Relaxed surfaces of CuIn3Sb2Te2 (P-4m2)

Miller indices refer to the conventional cell with roughly a = 4.6 Å, c = 12.8 Å. A slab's termination, or an adsorbate's site, needn't be the most stable one. Unless it was free, the lattice is the bulk crystal's, which may come from another functional.

A (114) slab with S added as an adsorbate (4 Cu, 12 In, 1 S, 8 Sb and 8 Te atoms), relaxed in r2SCAN+rVV10 with the first 16 atoms held:
33
Lattice="6.3891 0 0 0 17.9713 0 0 0 21.4978" pbc="T T F"
Sb 4.906 4.44 5.623
Sb 4.844 9.088 5.717
Te 4.666 17.696 6.001
Te 4.799 13.619 6.147
In 3.548 6.744 6.53
In 3.564 2.22 6.651
In 3.478 11.306 6.756
Cu 3.507 15.627 6.912
In 6.229 4.431 8.142
In 6.192 9.032 8.209
Cu 6.141 13.406 8.334
In 6.284 17.73 8.303
Sb 1.457 6.737 8.381
Te 1.461 15.399 8.364
Sb 1.452 2.125 8.47
Te 1.373 11.372 8.584
Te 4.557 13.267 10.423
Sb 4.641 4.566 10.52
Sb 4.755 17.837 10.622
In 3.179 2.174 10.714
In 3.031 6.903 10.708
Te 4.666 9.186 10.65
Cu 2.968 11.207 10.661
In 2.964 15.623 10.81
Cu 0.317 8.934 12.114
In 0.286 13.307 12.243
In 0.112 4.422 12.593
Te 1.599 10.969 12.83
In 0.161 17.881 12.803
S 2.521 1.5 13.034
Te 1.467 6.85 13.043
Sb 1.641 15.532 13.313
Sb 0.536 2.248 14.367

A (114) slab with S added as an adsorbate (4 Cu, 12 In, 1 S, 8 Sb and 8 Te atoms), relaxed in r2SCAN+rVV10 with the first 16 atoms held:
33
Lattice="6.3891 0 0 0 17.9713 0 0 0 21.4978" pbc="T T F"
Sb 4.906 4.44 5.623
Sb 4.844 9.088 5.717
Te 4.666 17.696 6.001
Te 4.799 13.619 6.147
In 3.548 6.744 6.53
In 3.564 2.22 6.651
In 3.478 11.306 6.756
Cu 3.507 15.627 6.912
In 6.229 4.431 8.142
In 6.192 9.032 8.209
Cu 6.141 13.406 8.334
In 6.284 17.73 8.303
Sb 1.457 6.737 8.381
Te 1.461 15.399 8.364
Sb 1.452 2.125 8.47
Te 1.373 11.372 8.584
Te 4.661 13.264 10.41
Sb 4.649 4.486 10.531
Te 4.625 9.159 10.607
Cu 3.037 11.221 10.556
Sb 4.64 17.825 10.627
In 3.071 6.83 10.689
In 2.952 15.526 10.83
In 3.042 2.17 10.858
In 0.386 4.441 12.334
Cu 0 8.923 12.389
In 0.168 13.333 12.493
In 0.33 17.891 12.497
S 2.304 11.851 12.568
Te 1.467 6.946 13.003
Sb 1.64 15.569 13.345
Sb 1.71 2.225 13.374
Te 0.411 10.888 13.92

A (114) slab with S added as an adsorbate (4 Cu, 12 In, 1 S, 8 Sb and 8 Te atoms, net moment 0.7 μB), relaxed in r2SCAN+rVV10 with the first 16 atoms held:
33
Lattice="6.3891 0 0 0 17.9713 0 0 0 21.4978" pbc="T T F"
Sb 4.906 4.44 5.623
Sb 4.844 9.088 5.717
Te 4.666 17.696 6.001
Te 4.799 13.619 6.147
In 3.548 6.744 6.53
In 3.564 2.22 6.651
In 3.478 11.306 6.756
Cu 3.507 15.627 6.912
In 6.229 4.431 8.142
In 6.192 9.032 8.209
Cu 6.141 13.406 8.334
In 6.284 17.73 8.303
Sb 1.457 6.737 8.381
Te 1.461 15.399 8.364
Sb 1.452 2.125 8.47
Te 1.373 11.372 8.584
Te 4.538 13.275 10.434
Sb 4.769 4.493 10.547
Te 4.63 9.136 10.635
Sb 4.729 17.836 10.605
In 3.133 2.188 10.728
Cu 2.979 11.184 10.656
In 3.037 6.759 10.76
In 2.929 15.643 10.841
Cu 0.277 8.935 12.111
In 0.267 13.345 12.26
In 0.285 4.112 12.645
In 0.161 0.223 12.769
Te 1.586 10.986 12.809
Te 1.388 6.825 13.03
Sb 1.507 15.66 13.311
Sb 2.344 2.18 13.425
S 5.198 2.213 13.797

A (114) slab (4 Cu, 12 In, 8 Sb and 8 Te atoms), relaxed in r2SCAN+rVV10 with the first 16 atoms held:
32
Lattice="6.3891 0 0 0 17.9713 0 0 0 21.4978" pbc="T T F"
Sb 4.906 4.44 5.623
Sb 4.844 9.088 5.717
Te 4.666 17.696 6.001
Te 4.799 13.619 6.147
In 3.548 6.744 6.53
In 3.564 2.22 6.651
In 3.478 11.306 6.756
Cu 3.507 15.627 6.912
In 6.229 4.431 8.142
In 6.192 9.032 8.209
Cu 6.141 13.406 8.334
In 6.284 17.73 8.303
Sb 1.457 6.737 8.381
Te 1.461 15.399 8.364
Sb 1.452 2.125 8.47
Te 1.373 11.372 8.584
Te 4.561 13.221 10.407
Sb 4.644 4.493 10.526
Te 4.665 9.174 10.64
Sb 4.659 17.853 10.626
In 3.083 6.858 10.698
Cu 2.953 11.169 10.655
In 2.997 15.561 10.788
In 3.037 2.184 10.855
Cu 0.317 8.936 12.096
In 0.284 13.273 12.222
In 0.362 4.383 12.347
In 0.365 17.833 12.477
Te 1.601 10.962 12.834
Te 1.477 6.862 13.009
Sb 1.652 15.484 13.285
Sb 1.721 2.174 13.38
